Relaxed structures from a DFT study of interstitial H at the single Shockley stacking fault (3,1) on (0001) in SiC (P63mc); 4H polytype

They can include metastable forms, forms that only their symmetry keeps from distorting, and reference structures, such as a clean host or a free molecule. Many lattices were held, and may come from another functional. Learned potentials proposed many of the starting structures, and made any amorphous part.

A periodic cell with the fault and a point defect at one site (144 C, 1 H and 144 Si atoms, charge +1), relaxed in r2SCAN:
289
Lattice="9.2277 -5.3276 0 0 10.6552 0 -1.538 -0.8879 30.2142" pbc="T T T"
Si 7.691 -2.667 -0.001
Si 3.077 -0.003 -0.001
Si 6.153 -0.003 -0.001
Si 1.54 2.661 -0.001
Si 4.615 2.661 -0.001
Si 7.691 2.661 -0.002
Si 0.001 5.325 -0.001
Si 3.077 5.325 -0.002
Si 6.153 5.325 -0.002
Si 1.539 7.989 -0.001
Si 4.615 7.989 -0.001
Si 0.002 10.652 -0.001
C 4.615 -2.668 1.893
C 7.691 -2.668 1.894
C 0.001 -0.004 1.894
C 3.077 -0.004 1.894
C 6.152 -0.004 1.893
C 1.539 2.66 1.894
C 4.615 2.66 1.893
C 7.69 2.659 1.893
C 0.001 5.323 1.893
C 3.077 5.323 1.893
C 6.153 5.323 1.893
C 1.539 7.987 1.894
Si 7.69 -4.444 2.512
Si 3.076 -1.781 2.512
Si 6.152 -1.78 2.511
Si 1.539 0.883 2.512
Si 4.614 0.883 2.512
Si 7.69 0.883 2.511
Si 0.001 3.547 2.512
Si 3.077 3.547 2.512
Si 6.152 3.547 2.511
Si 1.539 6.211 2.511
Si 4.615 6.211 2.511
Si 0 8.875 2.511
C 7.689 -4.446 4.403
C 3.076 -1.783 4.403
C 6.151 -1.782 4.402
C 1.538 0.882 4.403
C 4.614 0.882 4.403
C 7.689 0.881 4.402
C 0 3.546 4.403
C 3.076 3.545 4.403
C 6.152 3.545 4.402
C 1.537 6.209 4.402
C 4.613 6.209 4.402
C -0.001 8.873 4.402
Si 6.15 -3.558 5.026
Si 1.537 -0.895 5.025
Si 4.614 -0.895 5.026
Si 7.689 -0.895 5.026
Si -0.001 1.769 5.026
Si 3.076 1.769 5.026
Si 6.152 1.77 5.026
Si 1.537 4.433 5.026
Si 4.614 4.433 5.026
Si 7.689 4.433 5.026
Si -0.001 7.096 5.026
Si 3.075 7.096 5.026
C 6.149 -3.559 6.925
C 1.537 -0.898 6.925
C 4.613 -0.896 6.924
C 7.687 -0.896 6.925
C -0.002 1.767 6.926
C 3.075 1.767 6.926
C 6.152 1.768 6.925
C 1.537 4.431 6.925
C 4.614 4.432 6.924
C 7.688 4.431 6.924
C -0.001 7.093 6.924
C 3.075 7.093 6.924
Si 7.686 -4.448 7.537
Si 3.076 -1.788 7.536
Si 6.151 -1.784 7.542
Si 1.537 0.878 7.535
Si 4.616 0.88 7.537
Si 7.689 0.879 7.542
Si -0.003 3.545 7.537
Si 3.077 3.545 7.538
Si 6.151 3.544 7.542
Si 1.537 6.206 7.541
Si 4.613 6.206 7.542
Si -0.002 8.867 7.536
C 7.684 -4.447 9.432
C 3.077 -1.791 9.43
C 6.151 -1.785 9.437
C 1.537 0.876 9.44
C 4.619 0.881 9.432
C 7.689 0.878 9.437
C -0.004 3.545 9.433
C 3.078 3.545 9.433
C 6.151 3.543 9.437
C 1.537 6.205 9.436
C 4.613 6.205 9.437
C -0.002 8.864 9.43
Si -0.018 -0.02 10.03
Si 3.093 -0.02 10.03
Si 1.537 2.668 10.035
Si 4.617 -2.676 10.061
Si 7.687 -2.672 10.06
Si 6.154 -0.01 10.064
Si 4.616 2.656 10.06
Si 7.686 2.651 10.061
Si -0.001 5.32 10.063
Si 3.076 5.32 10.063
Si 6.149 5.318 10.064
Si 1.538 7.979 10.058
C -0.023 -0.026 11.944
C 3.1 -0.026 11.944
C 1.539 2.651 11.948
C 4.616 -2.675 11.96
C 7.688 -2.672 11.961
C 6.15 -0.008 11.965
C 4.618 2.656 11.961
C 7.689 2.652 11.96
C 0.001 5.316 11.963
C 3.076 5.316 11.964
C 6.155 5.32 11.965
C 1.539 7.98 11.958
Si 1.539 0.826 12.331
Si 7.681 -4.438 12.591
Si 3.081 -1.802 12.581
Si 6.149 -1.782 12.589
Si 4.625 0.89 12.592
Si 7.69 0.879 12.588
Si -0.013 3.546 12.586
Si 3.091 3.546 12.586
Si 6.156 3.546 12.589
Si 1.539 6.204 12.588
Si 4.615 6.207 12.588
Si -0.003 8.853 12.581
H 1.541 1.724 13.774
C 7.689 -4.44 14.483
C 3.079 -1.768 14.467
C 6.153 -1.776 14.477
C 4.619 0.888 14.483
C 7.694 0.89 14.476
C 0.001 3.546 14.482
C 3.079 3.546 14.482
C 6.155 3.552 14.477
C 1.54 6.214 14.476
C 4.613 6.218 14.476
C 0.002 8.887 14.466
C 1.54 0.942 14.567
Si 6.145 -3.548 15.112
Si 1.54 -0.909 15.087
Si 4.62 -0.888 15.112
Si 7.687 -0.882 15.111
Si 6.163 1.78 15.112
Si 1.54 4.443 15.115
Si 4.621 4.446 15.111
Si 7.688 4.44 15.112
Si 0.004 7.103 15.107
Si 3.076 7.103 15.107
Si -0.06 1.801 15.176
Si 3.141 1.801 15.177
C 6.154 -3.546 16.996
C 1.541 -0.865 16.97
C 4.617 -0.883 16.994
C 7.692 -0.882 16.995
C -0.008 1.788 17.028
C 3.091 1.788 17.028
C 6.156 1.782 16.996
C 1.541 4.444 16.996
C 4.618 4.446 16.995
C 7.693 4.445 16.994
C 0.004 7.112 16.989
C 3.078 7.111 16.989
Si 4.616 -2.659 17.631
Si 7.68 -2.651 17.648
Si -0.002 0.004 17.636
Si 3.085 0.004 17.636
Si 6.155 0.007 17.632
Si 1.541 2.676 17.646
Si 4.63 2.677 17.649
Si 7.694 2.669 17.631
Si 0.003 5.335 17.631
Si 3.08 5.335 17.631
Si 6.155 5.334 17.633
Si 1.541 8.001 17.621
C 4.617 -2.659 19.518
C 7.689 -2.656 19.528
C 0.004 0.004 19.52
C 3.078 0.004 19.52
C 6.154 0.006 19.519
C 1.541 2.67 19.526
C 4.621 2.671 19.528
C 7.693 2.669 19.517
C 0.003 5.334 19.518
C 3.079 5.334 19.518
C 6.156 5.333 19.519
C 1.541 8.001 19.51
Si 6.153 -3.547 20.157
Si 1.541 -0.883 20.155
Si 4.618 -0.884 20.154
Si 7.692 -0.88 20.157
Si 0.002 1.781 20.156
Si 3.08 1.781 20.157
Si 6.157 1.78 20.157
Si 1.541 4.447 20.156
Si 4.618 4.447 20.157
Si 7.692 4.444 20.154
Si 0.004 7.11 20.15
Si 3.078 7.11 20.15
C 6.153 -3.549 22.043
C 1.541 -0.885 22.041
C 4.617 -0.885 22.041
C 7.693 -0.884 22.043
C 0.002 1.778 22.042
C 3.079 1.778 22.042
C 6.156 1.779 22.043
C 1.541 4.443 22.042
C 4.616 4.444 22.043
C 7.692 4.443 22.041
C 0.004 7.107 22.038
C 3.077 7.107 22.039
Si 4.616 -2.661 22.669
Si 7.692 -2.661 22.67
Si 0.002 0.002 22.669
Si 3.079 0.002 22.67
Si 6.155 0.003 22.671
Si 1.541 2.667 22.669
Si 4.617 2.667 22.67
Si 7.693 2.667 22.669
Si 0.003 5.331 22.669
Si 3.078 5.331 22.67
Si 6.154 5.33 22.67
Si 1.541 7.994 22.669
C 4.616 -2.663 24.552
C 7.692 -2.663 24.552
C 0.002 0.001 24.552
C 3.078 0.001 24.552
C 6.154 0.001 24.553
C 1.54 2.665 24.552
C 4.617 2.665 24.552
C 7.693 2.665 24.552
C 0.003 5.329 24.552
C 3.078 5.329 24.552
C 6.155 5.329 24.552
C 1.54 7.992 24.551
Si 7.693 -4.439 25.184
Si 3.078 -1.775 25.184
Si 6.154 -1.775 25.184
Si 1.54 0.889 25.184
Si 4.616 0.889 25.184
Si 7.692 0.889 25.184
Si 0.003 3.553 25.184
Si 3.079 3.553 25.184
Si 6.155 3.553 25.184
Si 1.54 6.217 25.184
Si 4.616 6.216 25.184
Si 0.003 8.88 25.184
C 7.692 -4.441 27.075
C 3.078 -1.777 27.075
C 6.154 -1.777 27.075
C 1.54 0.887 27.075
C 4.616 0.887 27.075
C 7.692 0.887 27.075
C 0.002 3.551 27.075
C 3.078 3.551 27.075
C 6.154 3.551 27.075
C 1.54 6.215 27.075
C 4.616 6.214 27.075
C 0.002 8.878 27.075
Si 4.616 -2.665 27.698
Si 7.692 -2.665 27.698
Si 0.002 -0.001 27.698
Si 3.078 -0.001 27.698
Si 6.153 -0.001 27.698
Si 1.54 2.663 27.698
Si 4.616 2.663 27.698
Si 7.692 2.663 27.698
Si 0.002 5.326 27.698
Si 3.078 5.326 27.698
Si 6.154 5.326 27.698
Si 1.54 7.99 27.698
C 4.615 -2.666 29.585
C 7.691 -2.666 29.585
C 0.002 -0.002 29.585
C 3.077 -0.002 29.585
C 6.153 -0.003 29.585
C 1.54 2.661 29.585
C 4.616 2.661 29.585
C 7.692 2.661 29.585
C 0.002 5.325 29.585
C 3.078 5.325 29.585
C 6.154 5.325 29.585
C 1.54 7.989 29.585

A periodic cell with the fault and a point defect at one site (144 C, 1 H and 144 Si atoms, charge +1), relaxed in r2SCAN:
289
Lattice="9.2277 -5.3276 0 0 10.6552 0 -1.538 -0.8879 30.2142" pbc="T T T"
Si 4.614 -2.664 0.001
Si 7.69 -2.665 0.001
Si 0 -0.001 0.001
Si 3.076 -0.001 0.001
Si 6.152 -0.001 0.001
Si 1.538 2.663 0.001
Si 4.614 2.663 0.001
Si 7.69 2.663 0.001
Si 0 5.327 0.001
Si 3.076 5.327 0.001
Si 6.152 5.327 0.001
Si 1.538 7.991 0.001
C 4.614 -2.665 1.894
C 7.69 -2.665 1.894
C 0.001 -0.001 1.894
C 3.076 -0.001 1.894
C 6.152 -0.001 1.894
C 1.539 2.663 1.893
C 4.614 2.663 1.893
C 7.69 2.663 1.893
C 0.001 5.326 1.894
C 3.077 5.326 1.893
C 6.152 5.326 1.893
C 1.539 7.99 1.894
Si 7.69 -4.441 2.516
Si 3.076 -1.777 2.516
Si 6.152 -1.777 2.516
Si 1.539 0.887 2.516
Si 4.615 0.887 2.516
Si 7.69 0.887 2.516
Si 0.001 3.55 2.516
Si 3.077 3.55 2.516
Si 6.152 3.55 2.516
Si 1.539 6.214 2.516
Si 4.614 6.214 2.516
Si 0.001 8.878 2.516
C 7.691 -4.442 4.404
C 3.077 -1.778 4.404
C 6.153 -1.778 4.404
C 1.539 0.886 4.404
C 4.615 0.886 4.404
C 7.691 0.886 4.404
C 0.001 3.549 4.404
C 3.077 3.549 4.404
C 6.153 3.55 4.404
C 1.539 6.213 4.404
C 4.615 6.213 4.404
C 0.001 8.877 4.404
Si 6.153 -3.554 5.032
Si 1.539 -0.89 5.032
Si 4.615 -0.89 5.032
Si 7.691 -0.891 5.032
Si 0.001 1.773 5.032
Si 3.077 1.774 5.032
Si 6.153 1.773 5.032
Si 1.539 4.437 5.032
Si 4.615 4.437 5.032
Si 7.691 4.437 5.032
Si 0.001 7.101 5.032
Si 3.077 7.101 5.032
C 6.153 -3.555 6.928
C 1.539 -0.89 6.928
C 4.615 -0.891 6.928
C 7.691 -0.891 6.928
C 0.001 1.773 6.928
C 3.077 1.773 6.928
C 6.153 1.773 6.928
C 1.539 4.437 6.928
C 4.614 4.437 6.928
C 7.691 4.437 6.928
C 0.001 7.101 6.928
C 3.077 7.101 6.928
Si 7.691 -4.443 7.546
Si 3.077 -1.779 7.546
Si 6.153 -1.779 7.545
Si 1.539 0.885 7.546
Si 4.615 0.885 7.546
Si 7.691 0.885 7.545
Si 0.001 3.549 7.546
Si 3.077 3.549 7.546
Si 6.153 3.549 7.546
Si 1.539 6.212 7.546
Si 4.615 6.212 7.546
Si 0.001 8.877 7.546
C 7.693 -4.443 9.439
C 3.077 -1.779 9.438
C 6.154 -1.779 9.437
C 1.54 0.885 9.439
C 4.616 0.885 9.439
C 7.692 0.885 9.437
C 0.003 3.548 9.439
C 3.078 3.548 9.439
C 6.153 3.549 9.438
C 1.54 6.212 9.439
C 4.615 6.212 9.439
C 0.002 8.877 9.439
Si 4.616 -2.667 10.06
Si 7.692 -2.667 10.062
Si 0.003 -0.002 10.064
Si 3.078 -0.003 10.062
Si 6.155 -0.004 10.06
Si 1.54 2.661 10.064
Si 4.616 2.661 10.062
Si 7.692 2.661 10.06
Si 0.002 5.324 10.062
Si 3.078 5.323 10.064
Si 6.155 5.325 10.062
Si 1.54 7.988 10.062
C 4.617 -2.666 11.959
C 7.694 -2.667 11.961
C 0.006 -0.002 11.966
C 3.08 -0.003 11.963
C 6.157 -0.004 11.959
C 1.541 2.66 11.966
C 4.618 2.66 11.963
C 7.692 2.66 11.959
C 0.004 5.324 11.961
C 3.08 5.322 11.966
C 6.156 5.326 11.961
C 1.54 7.987 11.961
Si 7.694 -4.442 12.578
Si 3.078 -1.782 12.574
Si 6.156 -1.78 12.575
Si 1.544 0.886 12.58
Si 4.621 0.882 12.57
Si 7.694 0.885 12.575
Si 0.002 3.549 12.58
Si 3.08 3.545 12.581
Si 6.157 3.55 12.574
Si 1.541 6.211 12.578
Si 4.618 6.215 12.575
Si 0.002 8.874 12.575
C 7.697 -4.441 14.473
C 3.077 -1.781 14.47
C 6.156 -1.78 14.469
C 1.551 0.886 14.491
C 4.631 0.877 14.472
C 7.695 0.885 14.47
C 0.002 3.55 14.475
C 3.083 3.539 14.491
C 6.156 3.552 14.47
C 1.542 6.209 14.473
C 4.618 6.218 14.468
C -0.001 8.874 14.468
Si 6.158 -3.553 15.09
Si 1.534 -0.901 15.08
Si 4.618 -0.902 15.083
Si 7.69 -0.889 15.094
Si 0.002 1.778 15.097
Si 3.108 1.756 15.065
Si 6.165 1.778 15.083
Si 1.537 4.435 15.098
Si 4.623 4.448 15.08
Si 7.694 4.44 15.092
Si 0.003 7.097 15.09
Si 3.077 7.098 15.092
C 6.155 -3.544 16.982
C 1.499 -0.917 16.972
C 4.607 -0.897 16.978
C 7.679 -0.883 16.986
C -0.006 1.778 16.989
C 3.054 1.793 17.001
C 6.155 1.784 16.978
C 1.532 4.442 16.989
C 7.687 4.442 16.985
C 4.619 4.485 16.973
C -0.007 7.095 16.982
C 3.071 7.103 16.986
Si 4.615 -2.68 17.621
Si 7.682 -2.656 17.623
Si 3.031 -0.163 17.619
Si -0.016 0.003 17.626
Si 6.145 0.003 17.625
Si 1.492 2.69 17.642
Si 7.702 2.668 17.621
Si 4.726 2.779 17.617
Si -0.012 5.328 17.622
Si 3.065 5.337 17.626
Si 6.166 5.351 17.622
Si 1.523 7.964 17.623
H 3.565 1.48 17.938
C 4.611 -2.666 19.51
C 7.686 -2.662 19.512
C -0.005 0 19.512
C 3.067 -0.009 19.499
C 6.145 0.002 19.51
C 1.534 2.664 19.519
C 4.615 2.672 19.499
C 7.688 2.664 19.51
C -0.005 5.327 19.512
C 3.072 5.329 19.512
C 6.15 5.331 19.511
C 1.532 7.989 19.511
Si 4.614 -0.894 20.149
Si 7.686 -0.888 20.149
Si 6.155 1.775 20.149
Si 7.685 4.439 20.15
Si 3.072 7.104 20.15
Si 6.15 -3.55 20.15
Si 1.523 -0.894 20.153
Si -0.009 1.775 20.153
Si 3.066 1.779 20.162
Si 1.533 4.445 20.153
Si 4.61 4.452 20.153
Si -0.005 7.101 20.15
C 6.148 -3.552 22.036
C 1.534 -0.888 22.036
C 4.609 -0.888 22.033
C 7.685 -0.888 22.035
C -0.004 1.776 22.037
C 3.075 1.774 22.035
C 6.148 1.777 22.033
C 1.534 4.44 22.037
C 4.61 4.44 22.036
C 7.686 4.44 22.035
C -0.004 7.103 22.036
C 3.072 7.103 22.035
Si 4.61 -2.665 22.667
Si 7.685 -2.663 22.668
Si -0.005 0 22.668
Si 3.073 -0.004 22.668
Si 6.148 0 22.666
Si 1.532 2.665 22.668
Si 4.614 2.665 22.668
Si 7.687 2.664 22.667
Si -0.005 5.328 22.668
Si 3.072 5.328 22.668
Si 6.15 5.328 22.668
Si 1.534 7.99 22.668
C 4.611 -2.664 24.547
C 7.687 -2.664 24.548
C -0.003 -0.001 24.547
C 3.074 0 24.547
C 6.149 0 24.546
C 1.536 2.663 24.547
C 4.611 2.663 24.547
C 7.687 2.663 24.547
C -0.003 5.327 24.548
C 3.074 5.327 24.547
C 6.149 5.327 24.547
C 1.536 7.991 24.547
Si 7.687 -4.44 25.184
Si 3.074 -1.777 25.183
Si 6.15 -1.776 25.183
Si 1.535 0.887 25.183
Si 4.612 0.887 25.183
Si 7.687 0.887 25.183
Si -0.002 3.551 25.183
Si 3.074 3.552 25.183
Si 6.15 3.552 25.183
Si 1.536 6.215 25.183
Si 4.612 6.215 25.183
Si -0.002 8.879 25.183
C 7.688 -4.44 27.072
C 3.074 -1.776 27.072
C 6.15 -1.776 27.072
C 1.537 0.887 27.072
C 4.612 0.887 27.072
C 7.688 0.887 27.072
C -0.001 3.551 27.072
C 3.075 3.551 27.072
C 6.15 3.551 27.072
C 1.537 6.215 27.072
C 4.612 6.215 27.072
C -0.002 8.879 27.072
Si 4.613 -2.664 27.699
Si 7.689 -2.664 27.699
Si -0.001 -0.001 27.699
Si 3.075 0 27.699
Si 6.151 -0.001 27.699
Si 1.537 2.663 27.699
Si 4.613 2.663 27.699
Si 7.689 2.663 27.699
Si -0.001 5.327 27.699
Si 3.075 5.327 27.699
Si 6.15 5.327 27.699
Si 1.537 7.991 27.699
C 4.614 -2.664 29.584
C 7.69 -2.664 29.584
C 0 -0.001 29.584
C 3.076 -0.001 29.584
C 6.152 -0.001 29.584
C 1.538 2.663 29.583
C 4.614 2.663 29.583
C 7.69 2.663 29.584
C 0 5.327 29.584
C 3.076 5.327 29.584
C 6.152 5.327 29.584
C 1.538 7.991 29.584

A periodic cell with the fault and a point defect at one site (144 C, 1 H and 144 Si atoms, charge +1), relaxed in r2SCAN:
289
Lattice="9.2277 -5.3276 0 0 10.6552 0 -1.538 -0.8879 30.2142" pbc="T T T"
Si 4.614 -2.664 0.003
Si 7.69 -2.665 0.004
Si 0 -0.001 0.003
Si 3.076 0 0.003
Si 6.152 -0.001 0.003
Si 1.538 2.663 0.003
Si 4.614 2.663 0.003
Si 7.69 2.663 0.003
Si 0 5.327 0.003
Si 3.076 5.327 0.003
Si 6.152 5.327 0.003
Si 1.538 7.991 0.003
C 4.613 -2.665 1.893
C 7.689 -2.665 1.893
C -0.001 -0.001 1.893
C 3.075 -0.001 1.893
C 6.151 -0.002 1.893
C 1.537 2.662 1.893
C 4.613 2.662 1.893
C 7.689 2.662 1.893
C -0.001 5.326 1.893
C 3.075 5.326 1.893
C 6.151 5.326 1.893
C 1.537 7.99 1.893
Si 7.689 -4.441 2.517
Si 3.075 -1.777 2.517
Si 6.151 -1.777 2.517
Si 1.537 0.886 2.518
Si 4.613 0.886 2.517
Si 7.689 0.886 2.517
Si -0.001 3.55 2.517
Si 3.075 3.55 2.517
Si 6.151 3.55 2.517
Si 1.537 6.214 2.517
Si 4.613 6.214 2.517
Si -0.001 8.878 2.517
C 7.686 -4.443 4.403
C 3.072 -1.779 4.403
C 6.148 -1.779 4.403
C 1.535 0.885 4.403
C 4.611 0.885 4.403
C 7.687 0.885 4.403
C -0.003 3.549 4.403
C 3.072 3.549 4.403
C 6.148 3.549 4.403
C 1.534 6.212 4.402
C 4.61 6.213 4.403
C -0.004 8.876 4.403
Si 6.148 -3.555 5.032
Si 1.534 -0.891 5.032
Si 4.61 -0.891 5.032
Si 7.686 -0.891 5.032
Si -0.004 1.773 5.032
Si 3.072 1.773 5.032
Si 6.148 1.773 5.032
Si 1.534 4.436 5.032
Si 4.61 4.436 5.032
Si 7.686 4.436 5.032
Si -0.004 7.1 5.032
Si 3.072 7.1 5.032
C 6.147 -3.556 6.926
C 1.533 -0.892 6.926
C 4.609 -0.892 6.926
C 7.685 -0.892 6.926
C -0.005 1.772 6.926
C 3.071 1.772 6.926
C 6.147 1.772 6.926
C 1.533 4.436 6.926
C 4.609 4.436 6.925
C 7.685 4.436 6.926
C -0.005 7.099 6.926
C 3.071 7.1 6.926
Si 7.685 -4.444 7.546
Si 3.071 -1.78 7.546
Si 6.147 -1.78 7.546
Si 1.533 0.884 7.546
Si 4.609 0.884 7.546
Si 7.685 0.884 7.546
Si -0.005 3.548 7.546
Si 3.071 3.548 7.546
Si 6.147 3.548 7.546
Si 1.533 6.212 7.546
Si 4.609 6.211 7.546
Si -0.005 8.875 7.546
C 7.685 -4.444 9.436
C 3.072 -1.78 9.437
C 6.147 -1.78 9.436
C 1.533 0.884 9.436
C 4.609 0.884 9.436
C 7.685 0.884 9.436
C -0.005 3.548 9.436
C 3.071 3.548 9.436
C 6.146 3.547 9.436
C 1.533 6.211 9.436
C 4.609 6.211 9.436
C -0.005 8.875 9.436
Si 4.61 -2.668 10.062
Si 7.685 -2.668 10.061
Si -0.005 -0.004 10.061
Si 3.071 -0.004 10.062
Si 6.147 -0.004 10.062
Si 1.533 2.66 10.062
Si 4.608 2.659 10.062
Si 7.685 2.659 10.061
Si -0.005 5.324 10.061
Si 3.071 5.323 10.062
Si 6.147 5.323 10.061
Si 1.534 7.987 10.061
C 4.61 -2.668 11.96
C 7.685 -2.667 11.96
C -0.005 -0.004 11.959
C 3.071 -0.004 11.96
C 6.146 -0.003 11.961
C 1.533 2.66 11.96
C 4.607 2.659 11.96
C 7.685 2.659 11.959
C -0.005 5.324 11.96
C 3.071 5.323 11.961
C 6.147 5.323 11.959
C 1.534 7.987 11.959
Si 7.684 -4.443 12.573
Si 3.072 -1.781 12.575
Si 6.147 -1.779 12.577
Si 1.533 0.884 12.576
Si 4.608 0.884 12.578
Si 7.685 0.884 12.577
Si -0.005 3.549 12.576
Si 3.07 3.548 12.578
Si 6.145 3.546 12.573
Si 1.533 6.211 12.577
Si 4.609 6.211 12.577
Si -0.005 8.874 12.573
C 7.685 -4.443 14.469
C 3.075 -1.781 14.47
C 6.148 -1.779 14.472
C 1.534 0.884 14.472
C 4.609 0.885 14.474
C 7.685 0.885 14.472
C 3.071 3.548 14.474
C 6.144 3.546 14.467
C -0.004 3.55 14.471
C 1.534 6.212 14.472
C 4.611 6.212 14.472
C -0.004 8.875 14.468
Si 6.147 -3.555 15.088
Si 1.537 -0.895 15.079
Si 4.611 -0.891 15.09
Si 7.685 -0.89 15.09
Si -0.005 1.775 15.081
Si 3.071 1.773 15.092
Si 6.147 1.772 15.09
Si 1.534 4.437 15.09
Si 4.609 4.436 15.09
Si 7.68 4.433 15.074
Si -0.004 7.099 15.088
Si 3.073 7.099 15.089
C 6.147 -3.555 16.985
C 1.533 -0.897 16.979
C 4.61 -0.892 16.987
C 7.685 -0.89 16.985
C -0.009 1.771 16.983
C 3.069 1.772 16.992
C 6.147 1.773 16.986
C 1.533 4.437 16.988
C 4.61 4.436 16.986
C 7.671 4.428 16.971
C -0.005 7.099 16.985
C 3.073 7.098 16.985
Si -0.024 -0.02 17.528
Si 4.609 -2.667 17.612
Si 7.68 -2.663 17.604
Si 3.075 -0.007 17.608
Si 6.148 -0.001 17.611
Si 1.531 2.665 17.607
Si 4.61 2.661 17.613
Si 7.686 2.657 17.606
Si -0.005 5.324 17.612
Si 3.074 5.323 17.611
Si 6.144 5.327 17.606
Si 1.535 7.98 17.605
H 0.965 0.616 19.341
C 4.61 -2.663 19.51
C 7.663 -2.646 19.506
C 0.041 0.011 19.467
C 3.066 -0.01 19.516
C 6.15 0.012 19.508
C 1.523 2.66 19.517
C 4.611 2.662 19.51
C 7.704 2.682 19.507
C -0.002 5.325 19.51
C 3.085 5.32 19.509
C 6.171 5.333 19.507
C 1.542 7.959 19.506
Si 6.139 -3.547 20.148
Si 4.622 -0.887 20.146
Si 7.68 -0.868 20.147
Si 6.151 1.785 20.145
Si 1.543 4.448 20.147
Si 4.619 4.435 20.145
Si -0.001 7.092 20.148
Si 3.087 7.087 20.147
Si 1.601 -0.984 20.187
Si 3.081 1.777 20.157
Si -0.055 1.89 20.199
Si 7.672 4.434 20.162
C 6.151 -3.549 22.036
C 1.541 -0.896 22.046
C 4.616 -0.886 22.035
C 7.689 -0.886 22.036
C 3.076 1.775 22.041
C 6.155 1.78 22.034
C 1.541 4.44 22.036
C 4.619 4.44 22.034
C 7.7 4.446 22.029
C 0.002 7.101 22.036
C 3.078 7.101 22.036
C -0.006 1.782 22.05
Si 4.613 -2.662 22.67
Si 7.676 -2.655 22.681
Si 0.003 0 22.673
Si 3.085 0.001 22.674
Si 6.153 0.004 22.668
Si 1.546 2.671 22.675
Si 4.618 2.666 22.669
Si 7.694 2.66 22.667
Si 0.001 5.326 22.67
Si 3.08 5.326 22.669
Si 6.151 5.333 22.668
Si 1.54 7.978 22.678
C 4.615 -2.663 24.549
C 0.003 0.001 24.547
C 3.077 -0.001 24.55
C 6.153 0.001 24.548
C 4.616 2.664 24.548
C 7.692 2.666 24.546
C 0.001 5.327 24.549
C 3.078 5.327 24.548
C 6.155 5.328 24.546
C 7.689 -2.662 24.554
C 1.539 2.665 24.551
C 1.54 7.989 24.552
Si 7.691 -4.439 25.187
Si 3.078 -1.777 25.188
Si 6.151 -1.773 25.189
Si 1.541 0.889 25.188
Si 4.616 0.889 25.187
Si 7.691 0.889 25.185
Si 0.001 3.553 25.189
Si 3.079 3.552 25.187
Si 6.154 3.552 25.185
Si 1.54 6.213 25.188
Si 4.616 6.216 25.185
Si 0.002 8.879 25.187
C 7.691 -4.44 27.073
C 3.077 -1.776 27.074
C 6.152 -1.776 27.075
C 1.539 0.888 27.073
C 4.615 0.888 27.073
C 7.691 0.888 27.072
C 0.001 3.552 27.075
C 3.077 3.552 27.074
C 6.153 3.552 27.072
C 1.539 6.215 27.074
C 4.615 6.215 27.072
C 0.001 8.88 27.073
Si 4.614 -2.664 27.703
Si 7.69 -2.664 27.703
Si 0.001 0 27.702
Si 3.077 0 27.702
Si 6.153 0.001 27.702
Si 1.539 2.664 27.703
Si 4.615 2.664 27.702
Si 7.69 2.664 27.702
Si 0.001 5.328 27.703
Si 3.077 5.327 27.702
Si 6.152 5.327 27.702
Si 1.539 7.991 27.702
C 4.614 -2.664 29.584
C 7.69 -2.665 29.584
C 0 -0.001 29.584
C 3.076 0 29.584
C 6.152 -0.001 29.584
C 1.539 2.663 29.584
C 4.614 2.663 29.584
C 7.69 2.663 29.584
C 0 5.327 29.584
C 3.076 5.327 29.584
C 6.152 5.327 29.584
C 1.538 7.991 29.584
